Relaxed structures from a DFT study of Cl substituting for Al at the Σ5 (210)[001] symmetric tilt grain boundary in CsCl-type NiAl

They can include metastable forms and reference structures, such as a clean host or a free molecule. Learned potentials proposed many of the starting structures, and made any amorphous part.

A periodic cell (Al87ClNi88), relaxed in r2SCAN with the first 24 atoms held:
176
Lattice="5.7275 6.4036 0 -5.7275 6.4036 0 0 0 28.8485" pbc="T T T"
Al -2.148 4.396 0.746
Al 0.716 4.396 0.746
Al 3.58 4.396 0.746
Al 0.716 10.8 0.746
Ni -3.58 6.177 1.605
Ni -0.716 6.177 1.605
Ni 2.148 6.177 1.605
Ni 5.012 6.177 1.605
Al 0.716 1.721 1.888
Al -2.148 8.125 1.888
Al 0.716 8.125 1.888
Al 3.58 8.125 1.888
Ni -2.148 4.043 27.233
Ni 0.716 4.044 27.233
Ni 3.58 4.043 27.233
Ni 0.716 10.447 27.233
Al -0.716 2.226 28.099
Al -3.58 8.63 28.099
Al -0.716 8.63 28.099
Al 2.148 8.63 28.099
Ni -5.012 6.721 28.502
Ni -2.148 6.721 28.502
Ni 0.716 6.721 28.502
Ni 3.58 6.721 28.502
Ni -0.717 3.612 2.634
Ni 2.147 3.609 2.635
Ni -0.714 10.014 2.636
Ni 2.149 10.016 2.634
Al -2.148 5.535 3.38
Al 0.717 5.532 3.381
Al 3.579 5.529 3.381
Al 0.714 11.936 3.381
Ni -0.72 1.106 3.917
Ni -3.583 7.513 3.922
Ni -0.714 7.513 3.923
Ni 2.151 7.509 3.917
Al -2.149 2.978 4.571
Al 0.709 2.978 4.569
Al -2.149 9.382 4.57
Al 0.722 9.382 4.569
Ni -3.577 4.88 5.248
Ni -0.721 4.88 5.249
Ni 2.146 4.866 5.252
Ni -0.716 11.27 5.252
Al -5.013 6.811 5.855
Al -2.149 6.818 5.861
Al 0.715 6.81 5.856
Al 3.578 6.802 5.859
Ni -0.723 2.294 6.478
Ni -3.588 8.711 6.475
Ni -0.712 8.711 6.474
Ni 2.153 8.698 6.478
Al -2.15 4.238 7.145
Al 0.694 4.238 7.141
Al 0.734 10.642 7.141
Al 3.578 4.236 7.153
Ni -3.575 6.176 7.782
Ni -0.725 6.175 7.782
Ni 2.132 6.166 7.784
Ni 5.023 6.166 7.782
Al 0.705 1.682 8.427
Al -2.15 8.105 8.443
Al 0.721 8.085 8.427
Al 3.578 8.081 8.426
Ni 2.082 3.632 8.982
Ni -0.656 10.035 8.98
Ni -0.746 3.622 9.062
Ni 2.172 10.025 9.061
Al -2.151 5.538 9.724
Al 0.7 5.527 9.72
Al 3.578 5.548 9.688
Al 0.725 11.929 9.72
Ni -3.616 7.409 10.335
Ni -0.686 7.409 10.336
Ni -0.739 1.013 10.389
Ni 2.164 7.418 10.388
Al 0.673 2.957 10.936
Al 0.752 9.361 10.934
Al -2.151 2.96 10.973
Cl -2.155 9.795 11.328
Ni -3.565 4.857 11.69
Ni -0.736 4.856 11.69
Ni 1.971 4.949 11.722
Ni -0.547 11.351 11.724
Al -2.151 6.794 12.267
Al -4.957 6.867 12.322
Al 0.654 6.867 12.322
Al 3.576 6.809 12.36
Ni -0.702 2.342 12.821
Ni 2.126 8.746 12.821
Ni -3.522 8.803 12.831
Ni -0.778 8.805 12.83
Al -2.151 4.127 13.684
Al 0.687 4.163 13.73
Al 0.739 10.568 13.732
Al 3.578 4.256 13.978
Ni -3.53 6.069 14.099
Ni -0.771 6.068 14.1
Ni 2.068 6.107 14.099
Ni 5.086 6.109 14.099
Al -0.723 1.989 15.191
Al -3.587 8.41 15.18
Al -0.716 8.41 15.178
Al 2.146 8.393 15.19
Ni 3.576 6.588 16.026
Ni -4.978 6.626 16.053
Ni -2.151 6.637 16.063
Ni 0.676 6.626 16.052
Al -3.568 4.67 16.336
Al -0.735 4.67 16.336
Al 2.11 4.692 16.384
Al -0.685 11.096 16.384
Ni -2.153 2.767 17.076
Ni 0.704 2.779 17.077
Ni -2.151 9.212 17.068
Ni 0.719 9.183 17.076
Al -0.718 0.848 17.819
Al -3.575 7.278 17.841
Al -0.727 7.278 17.841
Al 2.143 7.252 17.818
Ni -2.15 5.287 18.371
Ni 0.688 5.29 18.375
Ni 3.577 5.288 18.38
Ni 0.739 11.694 18.375
Al -0.725 3.4 19.018
Al 2.14 3.412 19.018
Al -0.713 9.816 19.018
Al 2.151 9.804 19.018
Ni 0.711 1.508 19.704
Ni -2.15 7.924 19.715
Ni 0.715 7.912 19.704
Ni 3.577 7.901 19.694
Al -3.576 5.974 20.318
Al -0.723 5.974 20.318
Al 2.141 5.969 20.312
Al 5.014 5.969 20.312
Ni -2.149 4.063 20.927
Ni 0.707 4.064 20.923
Ni 3.578 4.065 20.924
Ni 0.721 10.468 20.923
Al -0.721 2.129 21.607
Al -3.584 8.538 21.61
Al -0.714 8.538 21.611
Al 2.149 8.533 21.607
Ni -5.013 6.598 22.247
Ni 0.714 6.598 22.247
Ni 3.578 6.593 22.244
Ni -2.149 6.601 22.251
Al -3.58 4.677 22.868
Al -0.718 4.677 22.868
Al 2.145 4.676 22.866
Al -0.715 11.08 22.866
Ni -2.148 2.74 23.524
Ni 0.712 2.74 23.523
Ni -2.149 9.145 23.524
Ni 0.718 9.144 23.523
Al -0.718 0.835 24.169
Al -3.581 7.241 24.171
Al -0.715 7.241 24.171
Al 2.149 7.239 24.169
Ni -2.148 5.328 24.802
Ni 0.716 5.326 24.802
Ni 3.579 5.324 24.801
Ni 0.715 11.73 24.802
Al -0.716 3.396 25.399
Al 2.147 3.395 25.399
Al -0.716 9.799 25.399
Al 2.148 9.799 25.399
Ni 0.715 1.507 26.109
Ni -2.148 7.911 26.11
Ni 0.716 7.911 26.11
Ni 3.58 7.911 26.11
Al -3.58 5.968 26.732
Al -0.716 5.968 26.732
Al 2.148 5.968 26.731
Al 5.011 5.967 26.731

A slab (Al87ClNi88), relaxed in r2SCAN with the first 24 atoms held:
176
Lattice="5.7275 6.4036 0 -5.7275 6.4036 0 0 0 40.62" pbc="T T F"
Ni -2.148 4.039 18.481
Ni 0.717 4.04 18.481
Ni 3.581 4.039 18.481
Ni 0.717 10.443 18.481
Al -0.716 2.218 19.343
Al -3.579 8.622 19.343
Al -0.715 8.622 19.343
Al 2.149 8.622 19.343
Ni -5.011 6.712 19.749
Ni -2.147 6.712 19.749
Ni 0.717 6.712 19.749
Ni 3.58 6.712 19.749
Al -2.148 4.391 20.841
Al 0.717 4.391 20.841
Al 3.581 4.391 20.841
Al 0.717 10.795 20.841
Ni -3.579 6.17 21.699
Ni -0.716 6.17 21.699
Ni 2.149 6.17 21.699
Ni 5.013 6.17 21.699
Al 0.717 1.718 21.979
Al -2.147 8.121 21.979
Al 0.717 8.121 21.979
Al 3.58 8.121 21.979
Cl -0.719 5.786 5.556
Al -0.719 1.964 6.508
Al -3.629 8.411 6.575
Al 2.193 8.412 6.576
Ni -5.048 6.595 7.209
Ni -2.223 6.617 7.184
Ni 0.786 6.617 7.184
Ni 3.611 6.595 7.209
Al -0.719 11.058 7.632
Al -3.624 4.693 7.659
Al -0.718 4.675 7.652
Al 2.186 4.692 7.658
Ni -2.123 2.833 8.339
Ni 0.685 2.833 8.338
Ni -2.146 9.188 8.329
Ni 0.708 9.188 8.328
Al -3.593 7.236 9.037
Al 2.155 7.237 9.038
Al -0.718 7.274 8.973
Al -0.719 0.846 9.053
Ni -2.14 5.298 9.597
Ni 0.705 5.299 9.597
Ni 3.594 5.291 9.647
Ni 0.696 11.694 9.647
Al -0.718 3.388 10.297
Al 2.154 3.389 10.257
Al -0.718 9.783 10.264
Al 2.136 9.793 10.257
Ni 0.718 1.474 10.948
Ni -2.147 7.873 10.92
Ni 0.71 7.873 10.92
Ni 3.573 7.879 10.947
Al -0.717 5.951 11.544
Al -3.579 5.947 11.553
Al 2.143 5.947 11.554
Al 5.01 5.951 11.571
Ni -2.156 4.036 12.177
Ni 0.721 4.035 12.177
Ni 3.577 4.028 12.189
Ni 0.715 10.432 12.188
Al -3.577 8.506 12.844
Al -0.717 8.503 12.838
Al 2.143 8.506 12.843
Al -0.717 2.106 12.853
Ni -5.009 6.575 13.502
Ni -2.146 6.571 13.488
Ni 0.712 6.572 13.489
Ni 3.576 6.575 13.502
Al -3.577 4.657 14.114
Al -0.717 4.655 14.109
Al 2.144 4.657 14.114
Al -0.717 11.061 14.114
Ni -2.15 2.723 14.765
Ni 0.718 2.723 14.765
Ni -2.146 9.13 14.758
Ni 0.714 9.13 14.758
Al -0.716 0.827 15.418
Al -3.575 7.229 15.415
Al -0.716 7.228 15.411
Al 2.143 7.229 15.415
Ni -2.146 5.313 16.044
Ni 0.714 5.314 16.043
Ni 3.579 5.319 16.041
Ni 0.717 11.722 16.041
Al -0.715 3.385 16.644
Al 2.15 3.386 16.644
Al -0.715 9.791 16.643
Al 2.147 9.789 16.643
Ni 0.719 1.5 17.354
Ni -2.145 7.905 17.352
Ni 0.714 7.904 17.352
Ni 3.578 7.903 17.354
Al -3.578 5.962 17.975
Al -0.715 5.961 17.975
Al 2.147 5.961 17.975
Al 5.012 5.962 17.975
Ni -0.715 3.609 22.73
Ni 2.149 3.609 22.73
Ni -0.714 10.013 22.73
Ni 2.149 10.013 22.73
Al -2.147 5.535 23.484
Al 0.717 5.535 23.483
Al 3.581 5.535 23.484
Al 0.717 11.939 23.484
Ni -0.716 1.115 24.012
Ni -3.579 7.519 24.011
Ni -0.716 7.518 24.012
Ni 2.148 7.518 24.011
Al -2.148 2.99 24.673
Al 0.716 2.99 24.673
Al -2.147 9.394 24.673
Al 0.716 9.394 24.673
Ni -3.58 4.888 25.365
Ni -0.716 4.889 25.364
Ni 2.148 4.888 25.365
Ni -0.716 11.292 25.365
Al -5.012 6.832 25.957
Al -2.149 6.832 25.957
Al 0.715 6.832 25.957
Al 3.579 6.832 25.957
Ni -0.717 2.334 26.587
Ni -3.58 8.738 26.586
Ni -0.716 8.738 26.587
Ni 2.147 8.738 26.586
Al -2.149 4.257 27.27
Al 0.715 4.257 27.27
Al 3.579 4.257 27.27
Al 0.715 10.661 27.27
Ni -3.581 6.195 27.888
Ni -0.717 6.195 27.888
Ni 2.146 6.195 27.888
Ni 5.01 6.195 27.889
Al 0.715 1.71 28.522
Al -2.149 8.114 28.522
Al 0.715 8.114 28.522
Al 3.578 8.114 28.522
Ni -0.718 3.62 29.192
Ni 2.146 3.62 29.192
Ni -0.718 10.024 29.192
Ni 2.146 10.024 29.192
Al -2.15 5.548 29.806
Al 0.714 5.548 29.806
Al 3.577 5.548 29.806
Al 0.714 11.952 29.806
Ni -0.718 1.062 30.435
Ni -3.582 7.466 30.435
Ni -0.718 7.466 30.435
Ni 2.146 7.466 30.435
Al -2.15 2.989 31.122
Al 0.713 2.989 31.122
Al -2.151 9.393 31.122
Al 0.713 9.393 31.122
Ni -3.583 4.916 31.705
Ni -0.719 4.916 31.705
Ni 2.145 4.916 31.705
Ni -0.719 11.319 31.705
Al -5.014 6.877 32.378
Al -2.15 6.878 32.378
Al 0.713 6.878 32.378
Al 3.577 6.877 32.378
Ni -0.719 2.39 32.996
Ni -3.582 8.793 32.996
Ni -0.719 8.793 32.996
Ni 2.145 8.793 32.996
Al -2.15 4.277 33.717
Al 0.713 4.277 33.717
Al 3.577 4.277 33.717
Al 0.713 10.68 33.717
Ni -3.582 6.19 34.12
Ni -0.719 6.19 34.12
Ni 2.145 6.189 34.12
Ni 5.009 6.19 34.12

A slab (Al87ClNi88), relaxed in r2SCAN with the first 24 atoms held:
176
Lattice="5.7275 6.4036 0 -5.7275 6.4036 0 0 0 40.62" pbc="T T F"
Ni -2.148 4.039 18.481
Ni 0.717 4.04 18.481
Ni 3.581 4.039 18.481
Ni 0.717 10.443 18.481
Al -0.716 2.218 19.343
Al -3.579 8.622 19.343
Al -0.715 8.622 19.343
Al 2.149 8.622 19.343
Ni -5.011 6.712 19.749
Ni -2.147 6.712 19.749
Ni 0.717 6.712 19.749
Ni 3.58 6.712 19.749
Al -2.148 4.391 20.841
Al 0.717 4.391 20.841
Al 3.581 4.391 20.841
Al 0.717 10.795 20.841
Ni -3.579 6.17 21.699
Ni -0.716 6.17 21.699
Ni 2.149 6.17 21.699
Ni 5.013 6.17 21.699
Al 0.717 1.718 21.979
Al -2.147 8.121 21.979
Al 0.717 8.121 21.979
Al 3.58 8.121 21.979
Cl -2.265 7.61 5
Al -0.735 1.956 6.504
Al -3.626 8.382 6.546
Al 2.164 8.399 6.56
Ni -2.116 6.579 7.162
Ni 0.772 6.617 7.245
Ni 3.581 6.597 7.22
Ni -5.09 6.591 7.257
Al -3.598 4.693 7.628
Al -0.686 4.693 7.619
Al 2.156 4.696 7.624
Al -0.744 11.041 7.638
Ni -2.116 2.825 8.325
Ni 0.716 2.798 8.308
Ni 0.716 9.19 8.319
Ni -2.201 9.195 8.38
Al -3.58 7.222 9.018
Al -0.717 7.29 8.968
Al -0.74 0.849 9.073
Al 2.163 7.255 9.063
Ni -2.128 5.308 9.573
Ni 0.719 5.303 9.635
Ni 3.562 5.296 9.648
Ni 0.7 11.693 9.632
Al 2.153 9.799 10.249
Al -0.717 3.394 10.273
Al 2.131 3.39 10.273
Al -0.717 9.794 10.258
Ni 0.723 1.466 10.939
Ni -2.151 7.881 10.908
Ni 0.705 7.883 10.921
Ni 3.578 7.879 10.979
Al -3.572 5.942 11.543
Al -0.723 5.952 11.541
Al 5.012 5.947 11.567
Al 2.139 5.953 11.57
Ni -2.151 4.028 12.191
Ni 0.711 4.035 12.187
Ni 3.577 4.032 12.182
Ni 0.719 10.432 12.177
Al -3.576 8.507 12.841
Al -0.722 8.507 12.837
Al 2.139 8.508 12.849
Al -0.711 2.106 12.854
Ni -5.003 6.575 13.491
Ni -2.149 6.574 13.484
Ni 0.703 6.577 13.493
Ni 3.581 6.579 13.499
Al -3.579 4.657 14.113
Al -0.719 4.659 14.114
Al 2.145 4.661 14.113
Al -0.714 11.061 14.11
Ni -2.15 2.723 14.772
Ni 0.721 2.728 14.76
Ni -2.147 9.131 14.758
Ni 0.712 9.128 14.758
Al -0.71 0.827 15.416
Al -3.575 7.229 15.413
Al -0.721 7.229 15.413
Al 2.143 7.228 15.415
Ni -2.148 5.313 16.047
Ni 0.711 5.317 16.047
Ni 3.581 5.321 16.033
Ni 0.72 11.721 16.041
Al -0.713 3.385 16.645
Al 2.15 3.388 16.642
Al -0.716 9.791 16.642
Al 2.146 9.789 16.645
Ni 0.72 1.501 17.351
Ni -2.147 7.905 17.355
Ni 0.713 7.904 17.352
Ni 3.58 7.905 17.352
Al -3.579 5.962 17.976
Al -0.716 5.962 17.977
Al 2.149 5.962 17.974
Al 5.012 5.963 17.973
Ni -0.715 3.609 22.73
Ni 2.149 3.609 22.73
Ni -0.714 10.013 22.729
Ni 2.149 10.013 22.73
Al -2.147 5.535 23.484
Al 0.717 5.535 23.484
Al 3.581 5.535 23.484
Al 0.717 11.938 23.484
Ni -0.716 1.115 24.012
Ni -3.579 7.518 24.012
Ni -0.716 7.518 24.012
Ni 2.148 7.518 24.012
Al -2.148 2.99 24.673
Al 0.716 2.99 24.673
Al -2.147 9.394 24.672
Al 0.716 9.393 24.673
Ni -3.58 4.888 25.365
Ni -0.716 4.888 25.364
Ni 2.148 4.888 25.365
Ni -0.716 11.292 25.365
Al -5.012 6.831 25.957
Al -2.148 6.831 25.957
Al 0.715 6.831 25.957
Al 3.579 6.831 25.957
Ni -0.716 2.334 26.587
Ni -3.58 8.738 26.586
Ni -0.717 8.738 26.587
Ni 2.147 8.737 26.586
Al -2.149 4.257 27.269
Al 0.715 4.257 27.27
Al 3.579 4.257 27.27
Al 0.715 10.66 27.27
Ni -3.581 6.194 27.888
Ni -0.717 6.195 27.888
Ni 2.147 6.195 27.888
Ni 5.01 6.195 27.889
Al 0.715 1.71 28.522
Al -2.149 8.113 28.522
Al 0.715 8.114 28.522
Al 3.579 8.113 28.522
Ni -0.718 3.62 29.192
Ni 2.146 3.62 29.192
Ni -0.718 10.023 29.192
Ni 2.146 10.023 29.192
Al -2.15 5.548 29.806
Al 0.714 5.548 29.806
Al 3.578 5.548 29.806
Al 0.714 11.951 29.806
Ni -0.718 1.062 30.435
Ni -3.582 7.466 30.435
Ni -0.718 7.466 30.435
Ni 2.146 7.466 30.435
Al -2.15 2.989 31.122
Al 0.713 2.989 31.122
Al -2.15 9.392 31.122
Al 0.713 9.392 31.122
Ni -3.583 4.915 31.705
Ni -0.719 4.915 31.704
Ni 2.145 4.915 31.705
Ni -0.719 11.319 31.705
Al -5.014 6.877 32.378
Al -2.15 6.877 32.377
Al 0.713 6.877 32.378
Al 3.577 6.877 32.377
Ni -0.718 2.389 32.995
Ni -3.582 8.793 32.995
Ni -0.718 8.793 32.995
Ni 2.145 8.793 32.995
Al -2.15 4.276 33.717
Al 0.713 4.276 33.717
Al 3.577 4.276 33.717
Al 0.713 10.679 33.717
Ni -3.582 6.189 34.12
Ni -0.719 6.189 34.12
Ni 2.146 6.188 34.12
Ni 5.008 6.189 34.12

A slab (Al87ClNi88), relaxed in r2SCAN with the first 24 atoms held:
176
Lattice="5.7275 6.4036 0 -5.7275 6.4036 0 0 0 40.62" pbc="T T F"
Ni -2.148 4.039 18.481
Ni 0.717 4.04 18.481
Ni 3.581 4.039 18.481
Ni 0.717 10.443 18.481
Al -0.716 2.218 19.343
Al -3.579 8.622 19.343
Al -0.715 8.622 19.343
Al 2.149 8.622 19.343
Ni -5.011 6.712 19.749
Ni -2.147 6.712 19.749
Ni 0.717 6.712 19.749
Ni 3.58 6.712 19.749
Al -2.148 4.391 20.841
Al 0.717 4.391 20.841
Al 3.581 4.391 20.841
Al 0.717 10.795 20.841
Ni -3.579 6.17 21.699
Ni -0.716 6.17 21.699
Ni 2.149 6.17 21.699
Ni 5.013 6.17 21.699
Al 0.717 1.718 21.979
Al -2.147 8.121 21.979
Al 0.717 8.121 21.979
Al 3.58 8.121 21.979
Al -0.718 1.977 6.525
Al -3.61 8.392 6.555
Al 2.174 8.393 6.556
Ni -5.029 6.6 7.209
Ni -2.202 6.624 7.235
Ni 0.765 6.624 7.234
Ni 3.592 6.599 7.208
Al -3.58 4.697 7.612
Al -0.719 4.725 7.62
Al 2.142 4.696 7.609
Al -0.719 11.069 7.631
Ni -2.126 2.825 8.344
Ni 0.689 2.824 8.343
Ni -2.162 9.195 8.316
Ni 0.725 9.195 8.316
Al -0.718 7.281 8.966
Al -0.719 0.843 9.053
Al -3.603 7.243 9.053
Al 2.166 7.244 9.053
Ni -2.149 5.301 9.637
Ni 0.714 5.302 9.637
Ni 3.574 5.286 9.623
Ni 0.716 11.689 9.623
Al -0.718 9.79 10.248
Al -0.718 3.396 10.283
Al 2.147 3.388 10.257
Al 2.144 9.792 10.257
Ni -2.144 7.874 10.912
Ni 0.707 7.874 10.912
Ni 0.711 1.476 10.96
Ni 3.581 7.88 10.96
Al -3.584 5.949 11.561
Al 2.149 5.949 11.561
Al 5.01 5.945 11.556
Al -0.717 5.952 11.553
Ni -2.156 4.036 12.187
Ni 0.722 4.037 12.187
Ni 3.581 4.025 12.177
Ni 0.711 10.428 12.176
Al -3.573 8.506 12.843
Al -0.717 8.503 12.836
Al 2.139 8.506 12.843
Al -0.717 2.11 12.856
Ni -5.012 6.579 13.494
Ni -2.147 6.573 13.494
Ni 0.713 6.573 13.495
Ni 3.58 6.579 13.495
Al -3.583 4.659 14.113
Al -0.717 4.659 14.114
Al 2.151 4.659 14.113
Al -0.717 11.061 14.11
Ni -2.152 2.73 14.761
Ni 0.72 2.73 14.761
Ni -2.145 9.128 14.758
Ni 0.713 9.127 14.758
Al -0.716 0.829 15.416
Al -3.578 7.23 15.415
Al -0.716 7.227 15.414
Al 2.147 7.23 15.415
Ni -2.148 5.314 16.046
Ni 0.717 5.314 16.046
Ni 3.58 5.32 16.039
Ni 0.717 11.723 16.039
Al -0.715 3.385 16.644
Al 2.15 3.387 16.643
Al -0.715 9.791 16.642
Al 2.147 9.789 16.643
Ni 0.717 1.502 17.355
Ni -2.146 7.904 17.352
Ni 0.715 7.904 17.352
Ni 3.58 7.904 17.354
Al -3.58 5.962 17.976
Al -0.715 5.961 17.976
Al 2.149 5.962 17.975
Al 5.012 5.962 17.974
Ni -0.715 3.611 22.73
Ni 2.15 3.609 22.73
Ni -0.715 10.013 22.728
Ni 2.148 10.012 22.73
Al -2.147 5.533 23.484
Al 0.717 5.533 23.484
Al 3.581 5.534 23.483
Al 0.716 11.937 23.482
Ni -0.716 1.113 24.01
Ni -3.577 7.516 24.012
Ni -0.716 7.516 24.01
Ni 2.146 7.516 24.012
Al -2.15 2.987 24.669
Al 0.718 2.987 24.669
Al -2.145 9.391 24.671
Al 0.713 9.391 24.671
Ni -3.585 4.885 25.366
Ni -0.716 4.88 25.364
Ni 2.152 4.885 25.366
Ni -0.716 11.289 25.364
Al -5.012 6.828 25.954
Al -2.148 6.823 25.957
Al 0.715 6.824 25.957
Al 3.579 6.828 25.954
Ni -0.716 2.327 26.568
Ni -3.577 8.733 26.579
Ni -0.716 8.728 26.586
Ni 2.144 8.734 26.579
Al -2.153 4.249 27.269
Al 0.719 4.249 27.269
Al 3.584 4.249 27.272
Al 0.709 10.653 27.272
Ni -3.589 6.187 27.886
Ni -0.717 6.175 27.883
Ni 2.155 6.187 27.886
Ni 5.01 6.194 27.885
Al 0.71 1.717 28.508
Al -2.147 8.104 28.519
Al 0.712 8.104 28.519
Al 3.582 8.121 28.508
Ni -0.718 3.64 29.197
Ni 2.159 3.613 29.196
Ni -0.718 10.009 29.211
Ni 2.133 10.017 29.196
Al -2.156 5.546 29.803
Al 0.719 5.546 29.804
Al 3.588 5.544 29.807
Al 0.703 11.947 29.807
Ni -0.718 1.084 30.416
Ni -3.598 7.475 30.413
Ni -0.718 7.456 30.43
Ni 2.161 7.475 30.413
Al -2.144 3 31.107
Al 0.706 3 31.107
Al -2.132 9.369 31.157
Al 0.694 9.369 31.157
Ni -3.601 4.907 31.694
Ni 2.163 4.907 31.694
Ni -0.719 11.294 31.724
Ni -0.719 4.945 31.763
Al -2.185 6.864 32.328
Al 0.747 6.864 32.329
Al -5.027 6.869 32.359
Al 3.589 6.868 32.359
Ni -0.719 2.38 32.984
Ni 2.102 2.379 32.968
Ni 2.188 8.782 32.968
Ni -0.719 8.735 33.179
Al -2.162 4.26 33.705
Al 0.724 4.26 33.705
Al 3.55 4.284 33.701
Al 0.739 10.687 33.7
Ni -3.594 6.188 34.101
Ni -0.72 6.198 34.084
Ni 2.156 6.188 34.101
Ni 5.01 6.17 34.116
Cl -0.722 7.889 35.43

A slab (Al87ClNi88), relaxed in r2SCAN with the first 24 atoms held:
176
Lattice="5.7275 6.4036 0 -5.7275 6.4036 0 0 0 40.62" pbc="T T F"
Ni -2.148 4.039 18.481
Ni 0.717 4.04 18.481
Ni 3.581 4.039 18.481
Ni 0.717 10.443 18.481
Al -0.716 2.218 19.343
Al -3.579 8.622 19.343
Al -0.715 8.622 19.343
Al 2.149 8.622 19.343
Ni -5.011 6.712 19.749
Ni -2.147 6.712 19.749
Ni 0.717 6.712 19.749
Ni 3.58 6.712 19.749
Al -2.148 4.391 20.841
Al 0.717 4.391 20.841
Al 3.581 4.391 20.841
Al 0.717 10.795 20.841
Ni -3.579 6.17 21.699
Ni -0.716 6.17 21.699
Ni 2.149 6.17 21.699
Ni 5.013 6.17 21.699
Al 0.717 1.718 21.979
Al -2.147 8.121 21.979
Al 0.717 8.121 21.979
Al 3.58 8.121 21.979
Cl 1.992 9.191 4.428
Al 2.104 8.398 6.406
Al -0.695 1.96 6.552
Al -3.593 8.386 6.559
Ni -5.019 6.596 7.223
Ni -2.186 6.621 7.247
Ni 3.575 6.623 7.229
Ni 0.756 6.608 7.255
Al -3.58 4.701 7.628
Al -0.726 4.704 7.63
Al 2.147 4.695 7.605
Al -0.713 11.068 7.621
Ni -2.18 2.793 8.281
Ni 0.703 2.821 8.349
Ni -2.146 9.197 8.316
Ni 0.745 9.184 8.333
Al 2.148 7.239 9.04
Al -0.716 7.281 8.979
Al -0.713 0.842 9.059
Al -3.594 7.247 9.061
Ni -2.147 5.305 9.644
Ni 3.578 5.292 9.623
Ni 0.718 11.697 9.63
Ni 0.705 5.284 9.651
Al -0.714 9.796 10.248
Al -0.732 3.389 10.263
Al 2.153 3.39 10.256
Al 2.148 9.798 10.256
Ni -2.141 7.883 10.92
Ni 0.71 7.881 10.909
Ni 3.572 7.883 10.931
Ni 0.713 1.484 10.963
Al -3.583 5.955 11.564
Al -0.718 5.955 11.556
Al 2.147 5.95 11.561
Al 5.011 5.953 11.56
Ni -2.156 4.037 12.185
Ni 0.715 4.035 12.178
Ni 3.584 4.034 12.171
Ni 0.714 10.435 12.177
Al -0.723 2.109 12.848
Al -3.572 8.512 12.845
Al -0.714 8.511 12.839
Al 2.142 8.509 12.839
Ni -5.013 6.582 13.498
Ni -2.145 6.579 13.494
Ni 0.714 6.58 13.489
Ni 3.577 6.578 13.495
Al -3.581 4.661 14.112
Al -0.715 4.662 14.112
Al 2.148 4.661 14.111
Al -0.718 11.063 14.11
Ni -2.152 2.729 14.758
Ni 0.718 2.732 14.756
Ni -2.145 9.129 14.76
Ni 0.715 9.13 14.761
Al -0.717 0.83 15.416
Al -3.578 7.232 15.416
Al -0.714 7.229 15.414
Al 2.146 7.229 15.413
Ni -2.146 5.316 16.046
Ni 0.716 5.314 16.047
Ni 3.578 5.317 16.044
Ni 0.716 11.723 16.037
Al -0.715 3.386 16.642
Al 2.149 3.386 16.642
Al -0.716 9.791 16.643
Al 2.148 9.791 16.643
Ni 0.717 1.501 17.356
Ni -2.146 7.904 17.353
Ni 0.716 7.905 17.352
Ni 3.58 7.905 17.352
Al -3.579 5.962 17.975
Al -0.715 5.962 17.976
Al 2.148 5.962 17.976
Al 5.013 5.962 17.974
Ni -0.715 3.609 22.73
Ni 2.149 3.609 22.73
Ni -0.715 10.013 22.729
Ni 2.149 10.013 22.73
Al -2.147 5.535 23.484
Al 0.717 5.535 23.484
Al 3.581 5.535 23.484
Al 0.717 11.939 23.484
Ni -0.716 1.115 24.012
Ni -3.579 7.518 24.012
Ni -0.716 7.519 24.012
Ni 2.148 7.518 24.011
Al -2.148 2.99 24.673
Al 0.716 2.99 24.673
Al -2.147 9.394 24.673
Al 0.716 9.394 24.672
Ni -3.58 4.889 25.365
Ni -0.716 4.889 25.365
Ni 2.148 4.889 25.365
Ni -0.716 11.292 25.365
Al -5.012 6.832 25.958
Al -2.148 6.832 25.958
Al 0.715 6.832 25.957
Al 3.579 6.832 25.957
Ni -0.717 2.335 26.587
Ni -3.58 8.738 26.587
Ni -0.716 8.738 26.586
Ni 2.147 8.738 26.587
Al -2.149 4.258 27.27
Al 0.715 4.258 27.27
Al 3.579 4.258 27.27
Al 0.715 10.661 27.27
Ni -3.581 6.196 27.889
Ni -0.717 6.196 27.889
Ni 2.146 6.196 27.889
Ni 5.01 6.196 27.889
Al 0.715 1.711 28.522
Al -2.149 8.115 28.522
Al 0.714 8.115 28.522
Al 3.578 8.115 28.522
Ni -0.718 3.621 29.192
Ni 2.146 3.621 29.192
Ni -0.718 10.025 29.192
Ni 2.146 10.025 29.192
Al -2.15 5.549 29.806
Al 0.714 5.549 29.806
Al 3.577 5.549 29.806
Al 0.714 11.953 29.806
Ni -0.718 1.064 30.436
Ni -3.582 7.467 30.436
Ni -0.718 7.467 30.436
Ni 2.146 7.467 30.436
Al -2.15 2.99 31.122
Al 0.713 2.99 31.122
Al -2.151 9.394 31.122
Al 0.713 9.394 31.122
Ni -3.583 4.917 31.705
Ni -0.719 4.917 31.705
Ni 2.145 4.917 31.705
Ni -0.719 11.32 31.705
Al -5.014 6.879 32.378
Al -2.151 6.878 32.378
Al 0.713 6.879 32.378
Al 3.577 6.878 32.378
Ni -0.719 2.391 32.996
Ni -3.582 8.795 32.996
Ni -0.719 8.795 32.996
Ni 2.145 8.795 32.996
Al -2.15 4.278 33.717
Al 0.713 4.278 33.717
Al 3.577 4.278 33.717
Al 0.713 10.681 33.717
Ni -3.583 6.19 34.121
Ni -0.719 6.19 34.121
Ni 2.145 6.19 34.121
Ni 5.009 6.19 34.121
